Relaxed crystal structures

KZnBe3F9 (P-6c2), relaxed in r2SCAN:
{"group": "P-6c2", "cell": {"a": 6.566, "c": 9.635}, "sites": [["K", "2a", 0, 0, 0], ["Zn", "2c", "1/3", "2/3", 0], ["Be", "6k", 0.4475, 0.0555, 0.25], ["F", "6k", 0.4237, 0.2833, 0.25], ["F", "12l", 0.0822, 0.4094, 0.1182]]}

Tl2ZnBr4 (P21), relaxed in r2SCAN:
{"group": "P2_1", "cell": {"a": 7.145, "b": 7.483, "c": 9.363, "beta": 109.52}, "sites": [["Tl", "2a", 0.2966, 0.23, 0.4587], ["Tl", "2a", 0.2211, 0.2257, 0.9223], ["Zn", "2a", 0.7107, 0.2605, 0.2885], ["Br", "2a", 0.8857, 0.2866, 0.5569], ["Br", "2a", 0.9263, 0.2758, 0.14], ["Br", "2a", 0.5065, 0.9961, 0.2297], ["Br", "2a", 0.4718, 0.5023, 0.2157]]}

ZnIn2I4 (P21), relaxed in r2SCAN:
{"group": "P2_1", "cell": {"a": 7.751, "b": 8.132, "c": 9.46, "beta": 108.08}, "sites": [["In", "2a", 0.2678, 0.23, 0.4472], ["In", "2a", 0.2556, 0.2038, 0.9372], ["Zn", "2a", 0.7169, 0.2806, 0.3002], ["I", "2a", 0.9081, 0.3158, 0.5793], ["I", "2a", 0.9188, 0.3059, 0.1245], ["I", "2a", 0.5244, 0.0103, 0.2468], ["I", "2a", 0.471, 0.5157, 0.2293]]}

LiZnNb3O9 (P3c1), relaxed in r2SCAN:
{"group": "P3c1", "cell": {"a": 5.182, "c": 13.909}, "sites": [["Zn", "2a", 0, 0, 0.283], ["Li", "2c", "2/3", "1/3", 0.1216], ["Nb", "2a", 0, 0, 0.0064], ["Nb", "2c", "2/3", "1/3", 0.3404], ["Nb", "2b", "1/3", "2/3", 0.1628], ["O", "6d", 0.0375, 0.3337, 0.0738], ["O", "6d", 0.7434, 0.6825, 0.401], ["O", "6d", 0.3719, 0.0061, 0.734]]}

NaZnNb3O9 (P3c1), relaxed in r2SCAN:
{"group": "P3c1", "cell": {"a": 5.311, "c": 13.891}, "sites": [["Zn", "2a", 0, 0, 0.28], ["Na", "2c", "2/3", "1/3", 0.0997], ["Nb", "2a", 0, 0, 0.0031], ["Nb", "2c", "2/3", "1/3", 0.3366], ["Nb", "2b", "1/3", "2/3", 0.1653], ["O", "6d", 0.0839, 0.3371, 0.0723], ["O", "6d", 0.7601, 0.6778, 0.3994], ["O", "6d", 0.3706, 0.0028, 0.7343]]}

LiZnNb3O9 (Cc), relaxed in r2SCAN:
{"group": "Cc", "cell": {"a": 23.211, "b": 5.186, "c": 5.459, "beta": 98.47}, "sites": [["Zn", "4a", 0.0933, 0.2278, 0.6533], ["Li", "4a", 0.2708, 0.2475, 0.8354], ["Nb", "4a", -0.0002, 0.2556, 0.014], ["Nb", "4a", 0.1746, 0.2491, 0.1837], ["Nb", "4a", 0.3416, 0.2482, 0.3408], ["O", "4a", 0.087, 0.1314, 0.0353], ["O", "4a", 0.2489, 0.3737, 0.2259], ["O", "4a", 0.4197, 0.1467, 0.3968], ["O", "4a", 0.9887, 0.0542, 0.2746], ["O", "4a", 0.1447, 0.4262, 0.4516], ["O", "4a", 0.3119, 0.0448, 0.5879], ["O", "4a", 0.0255, 0.562, 0.188], ["O", "4a", 0.1869, 0.9261, 0.3485], ["O", "4a", 0.3455, 0.5582, 0.5175]]}

LiMgNb3O9 (Cc), relaxed in r2SCAN:
{"group": "Cc", "cell": {"a": 23.222, "b": 5.174, "c": 5.475, "beta": 98.61}, "sites": [["Mg", "4a", 0.0933, 0.236, 0.6533], ["Li", "4a", 0.2683, 0.249, 0.8095], ["Nb", "4a", -0.003, 0.2557, -0.0068], ["Nb", "4a", 0.17, 0.249, 0.1566], ["Nb", "4a", 0.3385, 0.2462, 0.3135], ["O", "4a", 0.0829, 0.1254, 0.0126], ["O", "4a", 0.244, 0.3725, 0.1988], ["O", "4a", 0.4158, 0.1464, 0.3725], ["O", "4a", 0.9845, 0.0531, 0.249], ["O", "4a", 0.1387, 0.4383, 0.411], ["O", "4a", 0.3077, 0.0434, 0.5603], ["O", "4a", 0.0218, 0.5617, 0.1653], ["O", "4a", 0.1801, 0.9196, 0.3116], ["O", "4a", 0.3409, 0.5566, 0.4926]]}

LiMgNb3O9 (P3c1), relaxed in r2SCAN:
{"group": "P3c1", "cell": {"a": 5.188, "c": 13.905}, "sites": [["Mg", "2a", 0, 0, 0.283], ["Li", "2c", "2/3", "1/3", 0.1134], ["Nb", "2a", 0, 0, 0.0002], ["Nb", "2c", "2/3", "1/3", 0.3318], ["Nb", "2b", "1/3", "2/3", 0.1571], ["O", "6d", 0.0375, 0.3339, 0.066], ["O", "6d", 0.7483, 0.6847, 0.3916], ["O", "6d", 0.3705, 0.0053, 0.7265]]}

AgZnNb3O9 (Cc), relaxed in r2SCAN:
{"group": "Cc", "cell": {"a": 24.179, "b": 5.295, "c": 5.487, "beta": 99.73}, "sites": [["Zn", "4a", 0.0913, 0.2274, 0.65], ["Ag", "4a", 0.2598, 0.2475, 0.7458], ["Nb", "4a", 0.0032, 0.2529, 0.017], ["Nb", "4a", 0.1697, 0.2514, 0.1838], ["Nb", "4a", 0.3495, 0.2424, 0.3103], ["O", "4a", 0.0832, 0.1299, 0.0395], ["O", "4a", 0.2443, 0.3209, 0.2397], ["O", "4a", 0.4245, 0.1627, 0.377], ["O", "4a", 0.9907, 0.0572, 0.2712], ["O", "4a", 0.143, 0.4318, 0.4578], ["O", "4a", 0.3241, 0.0175, 0.5625], ["O", "4a", 0.0267, 0.5599, 0.1838], ["O", "4a", 0.1739, 0.93, 0.3519], ["O", "4a", 0.3457, 0.5167, 0.5456]]}

NaZnNb3O9 (Cc), relaxed in r2SCAN:
{"group": "Cc", "cell": {"a": 23.906, "b": 5.296, "c": 5.459, "beta": 99.55}, "sites": [["Zn", "4a", 0.0918, 0.2274, 0.651], ["Na", "4a", 0.2656, 0.2545, 0.7663], ["Nb", "4a", 0.0024, 0.2535, 0.0176], ["Nb", "4a", 0.1709, 0.249, 0.1843], ["Nb", "4a", 0.3468, 0.2404, 0.3188], ["O", "4a", 0.0839, 0.1297, 0.0398], ["O", "4a", 0.2455, 0.324, 0.2432], ["O", "4a", 0.4231, 0.1625, 0.3801], ["O", "4a", 0.9901, 0.0573, 0.2738], ["O", "4a", 0.1446, 0.4285, 0.4633], ["O", "4a", 0.3205, 0.0063, 0.5542], ["O", "4a", 0.0264, 0.5601, 0.1855], ["O", "4a", 0.1773, 0.9277, 0.3535], ["O", "4a", 0.3418, 0.5078, 0.5561]]}

NaZnNb3O9 (Cc), relaxed in r2SCAN:
{"group": "Cc", "cell": {"a": 23.582, "b": 5.292, "c": 5.497, "beta": 101.48}, "sites": [["Zn", "4a", 0.089, 0.2289, 0.645], ["Na", "4a", 0.4092, 0.2651, 0.9274], ["Nb", "4a", -0.0049, 0.2579, -0.0175], ["Nb", "4a", 0.1667, 0.2446, 0.1885], ["Nb", "4a", 0.3263, 0.2471, 0.3275], ["O", "4a", 0.0802, 0.1304, 0.028], ["O", "4a", 0.2441, 0.338, 0.2456], ["O", "4a", 0.4168, 0.1639, 0.3613], ["O", "4a", 0.9823, 0.0534, 0.2394], ["O", "4a", 0.1388, 0.4321, 0.4469], ["O", "4a", 0.3206, -0.0465, 0.5024], ["O", "4a", 0.0188, 0.5685, 0.1576], ["O", "4a", 0.1734, 0.9355, 0.3559], ["O", "4a", 0.3472, 0.4638, 0.5987]]}

NaZnNb3O9 (R-3), relaxed in r2SCAN:
{"group": "R-3", "cell": {"a": 5.236, "c": 42.295}, "sites": [["Zn", "6c", 0, 0, 0.0525], ["Na", "6c", 0, 0, 0.1575], ["Nb", "6c", 0, 0, 0.3396], ["Nb", "6c", 0, 0, 0.4449], ["Nb", "6c", 0, 0, 0.765], ["O", "18f", 0.3528, 0.0048, 0.0248], ["O", "18f", 0.6558, -0.0052, 0.0806], ["O", "18f", 0.3976, 0.0124, 0.1318]]}

NaZnNb3O9 (Cc), relaxed in PBE0:
{"group": "Cc", "cell": {"a": 24, "b": 5.284, "c": 5.446, "beta": 99.61}, "sites": [["Zn", "4a", 0.0918, 0.2289, 0.651], ["Na", "4a", 0.266, 0.2542, 0.7661], ["Nb", "4a", 0.0029, 0.2525, 0.0167], ["Nb", "4a", 0.1706, 0.2487, 0.1837], ["Nb", "4a", 0.3475, 0.2413, 0.3216], ["O", "4a", 0.0834, 0.1311, 0.0388], ["O", "4a", 0.2442, 0.3216, 0.2433], ["O", "4a", 0.4231, 0.1711, 0.3812], ["O", "4a", 0.9908, 0.0565, 0.2701], ["O", "4a", 0.1444, 0.431, 0.4597], ["O", "4a", 0.322, 0.0036, 0.5552], ["O", "4a", 0.0256, 0.5587, 0.1839], ["O", "4a", 0.1763, 0.9291, 0.3533], ["O", "4a", 0.341, 0.504, 0.5617]]}
